Relaxed structures from a DFT study of these cases:
- the reaction C2H3O2* + H2 → AcOH + H* at a full inhibitor layer of acetic acid (bound by AcOH → C2H3O2* + ½ H2; 6.7 per nm²) on bare Cu(111)
- H2 adsorbed on a full inhibitor layer of acetic acid (bound by AcOH → C2H3O2* + ½ H2; 6.7 per nm²) on bare Cu(111)

They can include metastable forms and reference structures, such as a clean host or a free molecule. Learned potentials proposed many of the starting structures, and made any amorphous part.

A slab (C20Cu108H30O20), relaxed in r2SCAN+rVV10 with the first 54 atoms held:
178
Lattice="13.0813 0 0 -6.5407 11.3288 0 0 0 27.5" pbc="T T F"
Cu 2.907 0 6
Cu 7.267 0 6
Cu 11.628 0 6
Cu 0.727 1.259 6
Cu 5.087 1.259 6
Cu 9.448 1.259 6
Cu -1.454 2.518 6
Cu 2.907 2.518 6
Cu 7.267 2.518 6
Cu 0.727 3.776 6
Cu 5.087 3.776 6
Cu 9.448 3.776 6
Cu -1.454 5.035 6
Cu 2.907 5.035 6
Cu 7.267 5.035 6
Cu -3.634 6.294 6
Cu 0.727 6.294 6
Cu 5.087 6.294 6
Cu -1.454 7.553 6
Cu 2.907 7.553 6
Cu 7.267 7.553 6
Cu -3.634 8.811 6
Cu 0.727 8.811 6
Cu 5.087 8.811 6
Cu -5.814 10.07 6
Cu -1.453 10.07 6
Cu 2.907 10.07 6
Cu 1.454 0 8.055
Cu 5.814 0 8.055
Cu 10.174 0 8.055
Cu -0.727 1.259 8.055
Cu 3.634 1.259 8.055
Cu 7.994 1.259 8.055
Cu 1.454 2.518 8.055
Cu 5.814 2.518 8.055
Cu 10.174 2.518 8.055
Cu -0.727 3.776 8.055
Cu 3.634 3.776 8.055
Cu 7.994 3.776 8.055
Cu -2.907 5.035 8.055
Cu 1.454 5.035 8.055
Cu 5.814 5.035 8.055
Cu -0.727 6.294 8.055
Cu 3.634 6.294 8.055
Cu 7.994 6.294 8.055
Cu -2.907 7.553 8.055
Cu 1.454 7.553 8.055
Cu 5.814 7.553 8.055
Cu -5.087 8.811 8.055
Cu -0.727 8.811 8.055
Cu 3.634 8.811 8.055
Cu -2.907 10.07 8.055
Cu 1.454 10.07 8.055
Cu 5.814 10.07 8.055
Cu 6.514 1.242 10.069
Cu 10.904 1.242 10.133
Cu 4.342 2.49 10.141
Cu 8.734 2.503 10.08
Cu 2.159 3.736 10.086
Cu 6.542 3.745 10.079
Cu 10.895 3.757 10.144
Cu -0.02 5.002 10.122
Cu 4.361 5.014 10.077
Cu 8.693 5.008 10.087
Cu -2.184 6.273 10.072
Cu 2.159 6.287 10.09
Cu 6.518 6.284 10.124
Cu -0.006 7.536 10.055
Cu 4.348 7.539 10.137
Cu 8.693 7.56 10.083
Cu -2.207 8.806 10.129
Cu 2.196 8.8 10.082
Cu -0.025 10.048 10.054
Cu -2.203 11.314 10.126
Cu 2.196 11.312 10.091
Cu 2.167 1.247 10.156
Cu -0.002 2.489 10.167
Cu 6.532 8.796 10.151
Cu -4.384 10.051 10.164
Cu 4.362 10.061 10.151
Cu 6.539 11.311 10.186
Cu 2.898 5.029 12.017
Cu 9.436 6.268 12.008
Cu 0.723 8.812 12.024
Cu 0.708 11.28 12.018
Cu 9.424 1.253 12.124
Cu 7.278 2.438 12.058
Cu 5.119 3.745 12.094
Cu 9.407 3.8 12.146
Cu 7.244 4.983 12.127
Cu 0.708 6.293 12.104
Cu -1.442 7.536 12.069
Cu -1.428 10.04 12.144
Cu -3.621 11.294 12.15
Cu 11.586 0.001 12.207
Cu 0.753 1.246 12.246
Cu 5.111 1.241 12.178
Cu 11.618 2.522 12.173
Cu 2.936 2.553 12.195
Cu 0.724 3.793 12.164
Cu -1.516 5.027 12.174
Cu 5.016 6.27 12.161
Cu 2.845 7.521 12.154
Cu 7.267 7.473 12.165
Cu -3.619 8.75 12.196
Cu 5.06 8.779 12.156
Cu 7.252 10.014 12.235
Cu 2.857 10.054 12.161
O 8.41 1.707 13.85
O 6.162 4.162 13.84
O -0.325 7.15 13.763
O 1.117 4.291 14.046
O -0.894 10.191 14.03
O 2.926 0.004 14.081
O 5.507 1.106 14.117
O 11.564 2.458 14.116
O 3.103 3.243 14.101
O 9.034 3.841 14.12
O 4.869 5.961 14.135
O 7.72 6.937 14.056
O 2.508 7.623 14.092
O -3.44 8.102 14.085
O 5.129 8.752 14.089
O 2.346 9.865 14.062
O 11.375 0.225 14.151
O 1.062 1.241 14.211
O -1.618 5.372 14.156
O 7.126 9.76 14.196
C 8.634 2.746 14.568
C 2.16 3.895 14.637
C 5.555 5.019 14.578
C -0.903 6.311 14.551
C 8.763 7.376 14.627
C -0.892 11.299 14.643
C 2.047 0.641 14.718
C 11.496 1.35 14.708
C 2.42 8.748 14.651
C 6.112 9.222 14.715
C 8.347 2.595 16.031
H 9.421 5.942 16.008
C -0.662 6.528 16.012
H 7.263 2.552 16.141
C 2.294 4.283 16.084
C 5.706 4.852 16.059
H 2.609 5.33 16.107
C 8.985 6.945 16.05
C -0.647 11.228 16.126
C 2.247 0.698 16.208
C 11.565 1.357 16.212
H 0.414 6.477 16.184
C 2.355 8.771 16.155
C 6.055 9.109 16.215
H 5.396 3.844 16.337
H 6.761 4.958 16.31
H -0.991 7.535 16.274
H 0.419 11.037 16.275
H 3.236 1.116 16.399
H 8.746 1.648 16.39
H 12.527 0.935 16.5
H 5.768 8.092 16.484
H 1.307 8.709 16.454
H 2.766 9.705 16.533
H 10.789 0.715 16.627
H 5.629 0.833 16.618
H 11.478 2.369 16.602
H 8.748 3.428 16.605
H 3.037 3.675 16.591
H 1.327 4.204 16.578
H 5.116 5.591 16.596
H -1.178 5.783 16.612
H 8.039 6.888 16.584
H -3.408 7.616 16.559
H 2.891 7.919 16.57
H 5.276 9.781 16.58
H -1.206 10.397 16.553
H -4.304 11.01 16.606
H 1.492 1.306 16.701
H 7.005 9.373 16.673

A slab (C20Cu108H32O20), relaxed in r2SCAN+rVV10 with the first 54 atoms held:
180
Lattice="13.0813 0 0 -6.5407 11.3288 0 0 0 27.5" pbc="T T F"
Cu 2.907 0 6
Cu 7.267 0 6
Cu 11.628 0 6
Cu 0.727 1.259 6
Cu 5.087 1.259 6
Cu 9.448 1.259 6
Cu -1.454 2.518 6
Cu 2.907 2.518 6
Cu 7.267 2.518 6
Cu 0.727 3.776 6
Cu 5.087 3.776 6
Cu 9.448 3.776 6
Cu -1.454 5.035 6
Cu 2.907 5.035 6
Cu 7.267 5.035 6
Cu -3.634 6.294 6
Cu 0.727 6.294 6
Cu 5.087 6.294 6
Cu -1.454 7.553 6
Cu 2.907 7.553 6
Cu 7.267 7.553 6
Cu -3.634 8.811 6
Cu 0.727 8.811 6
Cu 5.087 8.811 6
Cu -5.814 10.07 6
Cu -1.453 10.07 6
Cu 2.907 10.07 6
Cu 1.454 0 8.055
Cu 5.814 0 8.055
Cu 10.174 0 8.055
Cu -0.727 1.259 8.055
Cu 3.634 1.259 8.055
Cu 7.994 1.259 8.055
Cu 1.454 2.518 8.055
Cu 5.814 2.518 8.055
Cu 10.174 2.518 8.055
Cu -0.727 3.776 8.055
Cu 3.634 3.776 8.055
Cu 7.994 3.776 8.055
Cu -2.907 5.035 8.055
Cu 1.454 5.035 8.055
Cu 5.814 5.035 8.055
Cu -0.727 6.294 8.055
Cu 3.634 6.294 8.055
Cu 7.994 6.294 8.055
Cu -2.907 7.553 8.055
Cu 1.454 7.553 8.055
Cu 5.814 7.553 8.055
Cu -5.087 8.811 8.055
Cu -0.727 8.811 8.055
Cu 3.634 8.811 8.055
Cu -2.907 10.07 8.055
Cu 1.454 10.07 8.055
Cu 5.814 10.07 8.055
Cu 6.512 1.241 10.059
Cu 10.898 1.242 10.147
Cu 4.342 2.489 10.14
Cu 8.736 2.497 10.083
Cu 2.158 3.733 10.084
Cu 6.538 3.756 10.065
Cu 10.896 3.756 10.146
Cu -0.019 5.002 10.12
Cu 4.358 5.017 10.074
Cu 8.693 5.006 10.085
Cu -2.181 6.272 10.07
Cu 2.158 6.289 10.088
Cu 6.518 6.285 10.122
Cu -0.004 7.539 10.056
Cu 4.35 7.542 10.138
Cu 8.694 7.561 10.081
Cu -2.208 8.806 10.132
Cu 2.195 8.804 10.085
Cu 6.533 8.798 10.148
Cu -0.025 10.048 10.059
Cu -2.202 11.312 10.132
Cu 2.202 11.316 10.1
Cu 2.17 1.243 10.157
Cu -0.005 2.488 10.164
Cu -4.38 10.053 10.171
Cu 4.362 10.061 10.155
Cu 6.537 11.311 10.18
Cu 7.261 2.456 12.027
Cu 2.894 5.031 12.013
Cu 9.44 6.261 12
Cu 0.722 8.822 12.033
Cu 0.712 11.301 12.012
Cu 5.112 3.748 12.084
Cu 9.398 3.783 12.142
Cu 7.242 4.983 12.128
Cu 0.709 6.295 12.101
Cu -1.442 7.534 12.065
Cu 2.846 7.522 12.15
Cu 0.759 1.243 12.229
Cu 5.114 1.238 12.18
Cu 9.395 1.259 12.172
Cu 11.619 2.518 12.18
Cu 2.94 2.552 12.197
Cu 0.724 3.789 12.159
Cu -1.517 5.021 12.177
Cu 5.014 6.271 12.164
Cu 7.264 7.476 12.152
Cu -3.62 8.744 12.209
Cu 5.064 8.782 12.163
Cu -1.43 10.037 12.156
Cu 7.261 10.017 12.227
Cu 2.856 10.055 12.171
Cu -3.611 11.291 12.17
Cu 5.047 11.328 12.206
O -0.311 7.147 13.748
O 6.161 4.141 13.823
O 8.686 1.599 14.026
O 1.133 4.317 14.027
O 7.692 6.894 14.029
O -0.894 10.16 14.049
O 2.97 0.062 14.111
O 11.45 0.211 14.147
O 5.65 1.081 14.084
O 11.599 2.449 14.123
O 3.113 3.261 14.105
O 9.027 3.816 14.085
O 4.872 5.941 14.136
O 2.536 7.601 14.091
O -3.437 8.002 14.082
O 5.178 8.738 14.096
O 2.386 9.844 14.077
O 1.078 1.261 14.177
O -1.593 5.366 14.161
O 7.178 9.747 14.18
C -0.885 6.315 14.547
C 8.761 2.714 14.628
C 2.178 3.934 14.626
C 5.549 4.988 14.57
C 8.763 7.26 14.602
C -0.739 11.277 14.623
C 2.07 0.702 14.717
C 11.552 1.335 14.708
C 2.479 8.724 14.659
C 6.18 9.189 14.71
H 9.406 5.697 15.822
C 5.68 4.79 16.048
H 2.637 5.413 16.042
C -0.649 6.559 16.003
C 9.008 6.705 15.975
H -2.84 9.517 15.998
C -0.256 11.248 16.045
H 0.834 11.315 15.998
C 8.468 2.699 16.102
C 2.316 4.368 16.058
C 2.205 0.81 16.212
C 11.624 1.333 16.211
H 7.385 2.648 16.213
H 0.427 6.542 16.176
H -1.007 7.56 16.25
C 2.485 8.74 16.164
C 6.174 9.03 16.207
H 5.375 3.773 16.298
H 6.731 4.896 16.315
H -0.49 0.921 16.498
H 3.256 0.896 16.482
H 8.073 6.632 16.527
H -3.35 7.301 16.522
H 3.027 7.878 16.547
H 5.78 8.046 16.462
H 1.452 8.696 16.517
H 2.93 9.666 16.525
H -0.532 10.315 16.529
H 10.852 0.679 16.618
H 5.908 0.774 16.604
H 1.638 1.657 16.592
H 8.889 1.809 16.564
H 11.525 2.341 16.609
H 8.841 3.597 16.589
H 3.056 3.772 16.585
H 1.349 4.314 16.556
H 5.081 5.513 16.595
H -1.145 5.809 16.616
H 7.173 9.163 16.619
H 5.506 9.782 16.631
H -2.82 9.556 16.743
H -4.723 11.221 16.66

A slab (C20Cu108H32O20), relaxed in r2SCAN+rVV10 with the first 54 atoms held:
180
Lattice="13.0813 0 0 -6.5407 11.3288 0 0 0 27.5" pbc="T T F"
Cu 2.907 0 6
Cu 7.267 0 6
Cu 11.628 0 6
Cu 0.727 1.259 6
Cu 5.087 1.259 6
Cu 9.448 1.259 6
Cu -1.454 2.518 6
Cu 2.907 2.518 6
Cu 7.267 2.518 6
Cu 0.727 3.776 6
Cu 5.087 3.776 6
Cu 9.448 3.776 6
Cu -1.454 5.035 6
Cu 2.907 5.035 6
Cu 7.267 5.035 6
Cu -3.634 6.294 6
Cu 0.727 6.294 6
Cu 5.087 6.294 6
Cu -1.454 7.553 6
Cu 2.907 7.553 6
Cu 7.267 7.553 6
Cu -3.634 8.811 6
Cu 0.727 8.811 6
Cu 5.087 8.811 6
Cu -5.814 10.07 6
Cu -1.453 10.07 6
Cu 2.907 10.07 6
Cu 1.454 0 8.055
Cu 5.814 0 8.055
Cu 10.174 0 8.055
Cu -0.727 1.259 8.055
Cu 3.634 1.259 8.055
Cu 7.994 1.259 8.055
Cu 1.454 2.518 8.055
Cu 5.814 2.518 8.055
Cu 10.174 2.518 8.055
Cu -0.727 3.776 8.055
Cu 3.634 3.776 8.055
Cu 7.994 3.776 8.055
Cu -2.907 5.035 8.055
Cu 1.454 5.035 8.055
Cu 5.814 5.035 8.055
Cu -0.727 6.294 8.055
Cu 3.634 6.294 8.055
Cu 7.994 6.294 8.055
Cu -2.907 7.553 8.055
Cu 1.454 7.553 8.055
Cu 5.814 7.553 8.055
Cu -5.087 8.811 8.055
Cu -0.727 8.811 8.055
Cu 3.634 8.811 8.055
Cu -2.907 10.07 8.055
Cu 1.454 10.07 8.055
Cu 5.814 10.07 8.055
Cu -0.004 7.538 10.049
Cu 6.512 1.242 10.07
Cu 10.906 1.246 10.131
Cu 4.341 2.49 10.146
Cu 8.736 2.506 10.079
Cu 2.158 3.734 10.086
Cu 6.541 3.744 10.079
Cu -0.022 5.001 10.12
Cu 4.362 5.012 10.077
Cu 8.693 5.005 10.09
Cu -2.185 6.268 10.071
Cu 2.161 6.287 10.089
Cu 6.518 6.283 10.124
Cu 4.348 7.537 10.137
Cu 8.694 7.559 10.082
Cu -2.211 8.81 10.12
Cu 2.194 8.798 10.083
Cu -0.024 10.048 10.057
Cu 4.361 10.059 10.143
Cu -2.204 11.316 10.128
Cu 2.195 11.314 10.088
Cu 2.168 1.247 10.157
Cu -0.006 2.488 10.171
Cu 10.897 3.758 10.16
Cu 6.534 8.795 10.151
Cu -4.384 10.052 10.167
Cu 6.541 11.309 10.181
Cu 2.899 5.028 12.016
Cu 9.435 6.266 12.009
Cu -1.453 7.539 12.042
Cu 0.721 8.812 12.03
Cu 0.708 11.281 12.018
Cu 9.435 1.255 12.118
Cu 7.281 2.439 12.055
Cu 5.122 3.743 12.096
Cu 7.245 4.981 12.127
Cu 0.71 6.288 12.091
Cu 5.06 8.779 12.15
Cu -1.43 10.041 12.141
Cu 11.586 0.001 12.186
Cu 0.752 1.246 12.237
Cu 5.112 1.24 12.184
Cu 11.616 2.528 12.203
Cu 2.938 2.554 12.204
Cu 0.722 3.791 12.161
Cu 9.413 3.804 12.164
Cu -1.513 5.032 12.203
Cu 5.018 6.268 12.163
Cu 2.846 7.52 12.16
Cu 7.268 7.473 12.163
Cu -3.621 8.752 12.195
Cu 7.25 10.015 12.241
Cu 2.857 10.054 12.15
Cu -3.622 11.295 12.154
O -0.297 7.189 13.702
O 8.368 1.71 13.809
O 6.157 4.156 13.845
O 1.111 4.305 14.034
O 2.334 9.88 14.046
O -0.924 10.171 14.036
O 2.917 0.006 14.088
O 11.368 0.204 14.12
O 5.494 1.087 14.126
O 3.091 3.247 14.116
O 4.868 5.958 14.136
O 7.726 6.939 14.053
O 2.512 7.639 14.104
O -3.44 8.112 14.086
O 5.127 8.739 14.079
O 1.052 1.243 14.198
O 11.566 2.435 14.162
O 9.039 3.817 14.152
O -1.587 5.439 14.205
O 7.119 9.755 14.207
C -0.882 6.408 14.545
C 8.591 2.727 14.563
C 2.149 3.912 14.637
C 5.548 5.012 14.581
C 8.764 7.386 14.628
C 2.429 8.77 14.649
C 2.033 0.646 14.716
C 11.539 1.304 14.714
C 6.112 9.195 14.714
C -0.931 11.277 14.652
H 7.159 2.382 16.047
C 8.237 2.535 16.005
H 9.427 5.963 16.018
C -0.646 6.756 15.979
C 2.274 4.329 16.077
C 5.688 4.842 16.064
H 2.606 5.372 16.076
C 8.981 6.96 16.053
H -0.912 7.805 16.12
C -0.737 11.197 16.143
C 2.218 0.717 16.208
C 11.71 1.225 16.208
H -2.215 4.147 16.222
H 0.424 6.657 16.168
C 2.403 8.823 16.154
C 6.064 9.019 16.209
H 5.388 3.83 16.338
H 6.741 4.958 16.322
H 0.316 10.972 16.332
H 12.479 0.485 16.42
H 3.201 1.145 16.405
H 8.708 1.625 16.377
H 5.861 7.969 16.425
H 1.363 8.787 16.485
H 2.838 9.76 16.498
H -1.338 10.384 16.547
H 5.549 0.807 16.629
H -1.096 2.188 16.624
H 8.527 3.39 16.608
H 3.001 3.722 16.608
H 1.299 4.28 16.56
H 5.087 5.574 16.598
H 8.032 6.894 16.581
H -3.422 7.638 16.566
H 2.936 7.972 16.574
H 5.232 9.601 16.606
H -4.329 11.032 16.614
H 10.784 0.875 16.667
H 1.45 1.321 16.684
H -1.206 6.116 16.653
H 6.992 9.333 16.681
H -2.311 4.124 16.962

A slab (C20Cu108H30O20), relaxed in r2SCAN+rVV10 with the first 54 atoms held:
178
Lattice="13.0813 0 0 -6.5407 11.3288 0 0 0 27.5" pbc="T T F"
Cu 2.907 0 6
Cu 7.267 0 6
Cu 11.628 0 6
Cu 0.727 1.259 6
Cu 5.087 1.259 6
Cu 9.448 1.259 6
Cu -1.454 2.518 6
Cu 2.907 2.518 6
Cu 7.267 2.518 6
Cu 0.727 3.776 6
Cu 5.087 3.776 6
Cu 9.448 3.776 6
Cu -1.454 5.035 6
Cu 2.907 5.035 6
Cu 7.267 5.035 6
Cu -3.634 6.294 6
Cu 0.727 6.294 6
Cu 5.087 6.294 6
Cu -1.454 7.553 6
Cu 2.907 7.553 6
Cu 7.267 7.553 6
Cu -3.634 8.811 6
Cu 0.727 8.811 6
Cu 5.087 8.811 6
Cu -5.814 10.07 6
Cu -1.453 10.07 6
Cu 2.907 10.07 6
Cu 1.454 0 8.055
Cu 5.814 0 8.055
Cu 10.174 0 8.055
Cu -0.727 1.259 8.055
Cu 3.634 1.259 8.055
Cu 7.994 1.259 8.055
Cu 1.454 2.518 8.055
Cu 5.814 2.518 8.055
Cu 10.174 2.518 8.055
Cu -0.727 3.776 8.055
Cu 3.634 3.776 8.055
Cu 7.994 3.776 8.055
Cu -2.907 5.035 8.055
Cu 1.454 5.035 8.055
Cu 5.814 5.035 8.055
Cu -0.727 6.294 8.055
Cu 3.634 6.294 8.055
Cu 7.994 6.294 8.055
Cu -2.907 7.553 8.055
Cu 1.454 7.553 8.055
Cu 5.814 7.553 8.055
Cu -5.087 8.811 8.055
Cu -0.727 8.811 8.055
Cu 3.634 8.811 8.055
Cu -2.907 10.07 8.055
Cu 1.454 10.07 8.055
Cu 5.814 10.07 8.055
Cu 6.514 1.242 10.07
Cu 10.905 1.242 10.131
Cu 4.343 2.49 10.143
Cu 8.734 2.504 10.078
Cu 2.158 3.736 10.085
Cu 6.542 3.744 10.08
Cu 10.895 3.758 10.144
Cu -0.02 5.002 10.122
Cu 4.362 5.013 10.078
Cu 8.692 5.009 10.086
Cu -2.184 6.273 10.072
Cu 2.16 6.288 10.091
Cu 6.518 6.284 10.124
Cu -0.006 7.536 10.055
Cu 4.349 7.539 10.138
Cu 8.693 7.561 10.082
Cu -2.208 8.806 10.128
Cu 2.195 8.8 10.082
Cu -0.026 10.048 10.055
Cu -2.204 11.314 10.128
Cu 2.195 11.311 10.089
Cu 2.168 1.247 10.156
Cu -0.002 2.49 10.166
Cu 6.533 8.796 10.151
Cu -4.383 10.052 10.165
Cu 4.362 10.061 10.151
Cu 6.539 11.311 10.186
Cu 2.898 5.03 12.017
Cu 9.435 6.269 12.007
Cu 0.722 8.812 12.025
Cu 0.708 11.279 12.016
Cu 9.429 1.251 12.118
Cu 7.281 2.437 12.059
Cu 5.121 3.744 12.098
Cu 9.407 3.803 12.146
Cu 7.244 4.984 12.125
Cu 0.709 6.293 12.103
Cu -1.443 7.536 12.067
Cu -1.429 10.039 12.146
Cu 11.585 0 12.209
Cu 0.75 1.247 12.24
Cu 5.112 1.237 12.18
Cu 11.617 2.523 12.173
Cu 2.936 2.552 12.193
Cu 0.723 3.794 12.166
Cu -1.517 5.028 12.177
Cu 5.016 6.27 12.164
Cu 2.845 7.521 12.155
Cu 7.266 7.474 12.165
Cu -3.62 8.752 12.193
Cu 5.06 8.779 12.157
Cu 7.251 10.016 12.236
Cu 2.856 10.054 12.161
Cu -3.623 11.295 12.155
O 8.376 1.724 13.825
O 6.158 4.159 13.841
O -0.321 7.151 13.758
O 1.117 4.297 14.048
O -0.923 10.175 14.041
O 2.917 0.019 14.089
O 5.506 1.092 14.117
O 11.55 2.459 14.115
O 3.104 3.25 14.094
O 9.03 3.844 14.125
O 4.873 5.963 14.139
O 7.727 6.938 14.058
O 2.511 7.625 14.095
O -3.436 8.109 14.081
O 5.129 8.754 14.09
O 2.336 9.867 14.06
O 11.367 0.225 14.154
O 1.05 1.252 14.203
O -1.616 5.376 14.161
O 7.125 9.764 14.198
C 8.62 2.749 14.561
C 2.167 3.909 14.633
C 5.562 5.023 14.581
C -0.897 6.315 14.55
C 8.77 7.383 14.627
C -0.913 11.286 14.649
C 2.035 0.66 14.718
C 11.485 1.352 14.709
C 2.418 8.75 14.651
C 6.114 9.221 14.716
C 8.344 2.572 16.022
H 9.439 5.956 16.01
C -0.649 6.537 16.009
H 7.261 2.525 16.139
C 2.321 4.315 16.072
C 5.737 4.869 16.061
H 2.65 5.358 16.075
C 8.999 6.957 16.05
C -0.684 11.22 16.135
C 2.221 0.728 16.21
C 11.558 1.364 16.213
H 0.428 6.498 16.175
C 2.359 8.78 16.155
C 6.059 9.106 16.216
H 6.798 4.972 16.29
H -0.987 7.542 16.27
H 0.376 11.01 16.298
H 3.239 1.057 16.416
H 8.747 1.619 16.359
H 5.428 3.865 16.356
H -0.547 0.971 16.497
H 5.717 8.106 16.485
H 1.311 8.741 16.459
H 2.791 9.708 16.528
H 10.802 0.701 16.633
H 5.605 0.834 16.616
H 11.445 2.374 16.601
H 8.75 3.394 16.607
H 3.065 3.705 16.578
H 1.36 4.254 16.58
H 5.16 5.616 16.6
H -1.154 5.79 16.616
H 8.055 6.899 16.588
H -3.394 7.632 16.552
H 2.879 7.919 16.574
H 5.324 9.822 16.588
H -1.264 10.403 16.562
H -4.433 11.053 16.623
H 1.512 1.407 16.677
H 7.026 9.316 16.667

A slab (C18Cu108H28O18), relaxed in r2SCAN+rVV10 with the first 54 atoms held:
172
Lattice="13.0813 0 0 -6.5407 11.3288 0 0 0 27.5" pbc="T T F"
Cu 2.907 0 6
Cu 7.267 0 6
Cu 11.628 0 6
Cu 0.727 1.259 6
Cu 5.087 1.259 6
Cu 9.448 1.259 6
Cu -1.454 2.518 6
Cu 2.907 2.518 6
Cu 7.267 2.518 6
Cu 0.727 3.776 6
Cu 5.087 3.776 6
Cu 9.448 3.776 6
Cu -1.454 5.035 6
Cu 2.907 5.035 6
Cu 7.267 5.035 6
Cu -3.634 6.294 6
Cu 0.727 6.294 6
Cu 5.087 6.294 6
Cu -1.454 7.553 6
Cu 2.907 7.553 6
Cu 7.267 7.553 6
Cu -3.634 8.811 6
Cu 0.727 8.811 6
Cu 5.087 8.811 6
Cu -5.814 10.07 6
Cu -1.453 10.07 6
Cu 2.907 10.07 6
Cu 1.454 0 8.055
Cu 5.814 0 8.055
Cu 10.174 0 8.055
Cu -0.727 1.259 8.055
Cu 3.634 1.259 8.055
Cu 7.994 1.259 8.055
Cu 1.454 2.518 8.055
Cu 5.814 2.518 8.055
Cu 10.174 2.518 8.055
Cu -0.727 3.776 8.055
Cu 3.634 3.776 8.055
Cu 7.994 3.776 8.055
Cu -2.907 5.035 8.055
Cu 1.454 5.035 8.055
Cu 5.814 5.035 8.055
Cu -0.727 6.294 8.055
Cu 3.634 6.294 8.055
Cu 7.994 6.294 8.055
Cu -2.907 7.553 8.055
Cu 1.454 7.553 8.055
Cu 5.814 7.553 8.055
Cu -5.087 8.811 8.055
Cu -0.727 8.811 8.055
Cu 3.634 8.811 8.055
Cu -2.907 10.07 8.055
Cu 1.454 10.07 8.055
Cu 5.814 10.07 8.055
Cu 8.721 0 10.138
Cu 2.166 1.225 10.116
Cu 6.518 1.246 10.07
Cu -0.012 2.467 10.118
Cu 4.362 2.48 10.079
Cu 8.74 2.508 10.083
Cu 2.169 3.745 10.058
Cu 6.522 3.773 10.077
Cu 10.901 3.76 10.148
Cu -0.025 5.019 10.093
Cu 4.356 5.022 10.083
Cu 8.694 5.02 10.116
Cu -2.184 6.266 10.085
Cu 2.174 6.297 10.095
Cu 6.517 6.285 10.134
Cu 0.005 7.545 10.057
Cu 8.683 7.544 10.088
Cu 4.352 7.552 10.145
Cu -2.197 8.788 10.111
Cu 2.199 8.81 10.091
Cu -0.012 10.065 10.079
Cu -2.192 11.305 10.132
Cu 10.888 1.238 10.154
Cu 6.53 8.795 10.155
Cu -4.377 10.046 10.153
Cu 4.358 10.068 10.166
Cu 6.532 11.306 10.181
Cu 7.269 2.507 12.006
Cu 0.733 8.83 12.036
Cu 7.212 0.025 12.096
Cu 2.918 2.54 12.097
Cu 5.058 3.726 12.127
Cu 0.751 3.771 12.062
Cu 9.426 3.808 12.146
Cu 2.858 5.008 12.065
Cu -3.617 6.273 12.053
Cu 0.737 6.259 12.101
Cu 5.001 6.254 12.149
Cu -1.399 7.513 12.065
Cu -3.639 8.748 12.149
Cu -1.453 9.988 12.14
Cu 11.607 0.01 12.22
Cu 0.791 1.264 12.214
Cu 5.065 1.266 12.205
Cu 9.403 1.293 12.195
Cu -1.423 2.518 12.161
Cu -1.447 4.998 12.197
Cu 7.206 4.978 12.164
Cu 2.852 7.532 12.159
Cu 7.237 7.465 12.18
Cu 5.066 8.793 12.181
Cu 7.274 10.027 12.217
Cu 2.847 10.087 12.179
Cu -3.61 11.267 12.161
H 4.254 2.586 13.093
O -0.227 7.131 13.755
O -3.392 7.553 13.83
O 6.206 0.645 13.875
O 6.344 4.296 13.956
O 3.093 0.143 14.11
O 1.283 1.467 14.146
O 8.897 1.641 14.087
O -1.351 2.486 14.098
O 9.135 3.873 14.088
O 4.827 5.936 14.095
O 2.581 7.658 14.095
O 5.241 8.804 14.113
O -1.074 9.876 14.113
O 2.397 9.897 14.091
O 11.56 0.254 14.166
O -1.379 5.272 14.199
O 7.55 6.998 14.156
O 7.243 9.818 14.175
C 8.882 2.774 14.649
C 5.542 5.045 14.606
C -0.734 6.271 14.567
C 8.72 7.156 14.57
C -0.635 10.949 14.582
C 2.236 0.854 14.7
C 11.661 1.387 14.706
C 2.518 8.775 14.667
C 6.242 9.269 14.716
H 9.652 5.904 15.959
C -0.469 6.515 16.021
C 9.063 6.824 15.989
H 7.386 2.771 16.115
C 8.477 2.796 16.097
C 5.425 4.807 16.086
C -0.376 11.07 16.053
C 2.364 0.974 16.196
C 11.705 1.425 16.21
H 0.609 6.435 16.181
C 2.557 8.784 16.172
C 6.234 9.144 16.216
H 0.708 11.078 16.189
H 5.121 3.771 16.257
H -0.763 7.536 16.268
H 5.784 0.694 16.42
H -3.398 7.612 16.416
H 3.409 0.914 16.494
H -0.403 1.05 16.531
H 4.698 5.484 16.526
H 3.129 7.932 16.534
H 5.874 8.152 16.49
H 2.986 9.719 16.529
H 1.84 0.126 16.645
H 10.939 0.766 16.618
H 1.91 1.897 16.551
H 8.843 1.913 16.615
H 11.575 2.442 16.574
H 8.817 3.705 16.59
H 6.402 4.943 16.551
H -0.992 5.795 16.645
H 8.167 6.671 16.586
H 1.536 8.706 16.552
H 7.224 9.319 16.631
H 5.537 9.88 16.619
H -0.818 10.242 16.603
